Relaxed structures from a DFT study of gaseous AsI3; name: arsenic triiodide

They can include metastable forms and fragments. An ion may have rearranged or come apart. Learned potentials proposed many of the starting structures.

The neutral form of AsI3 (1 As and 3 I atoms, singlet), relaxed in ωB97X-D3(BJ):
4
pbc="F F F"
As -0.723 -0.063 -0.512
I 1.308 -1.388 -1.165
I 0.329 2.199 -0.22
I -0.915 -0.748 1.897

The cation of AsI3 (1 As and 3 I atoms, charge +1, doublet), relaxed in ωB97X-D3(BJ):
4
pbc="F F F"
As -0.376 -0.128 -0.409
I 1.692 -1.329 -0.863
I -0.005 2.278 -0.457
I -1.311 -0.821 1.729

The anion of AsI3 (1 As and 3 I atoms, charge -1, doublet), relaxed in ωB97X-D3(BJ):
4
pbc="F F F"
As -0.384 -0.404 -0.191
I 1.555 -1.235 -1.972
I 0.292 2.038 -0.194
I -1.463 -0.399 2.358
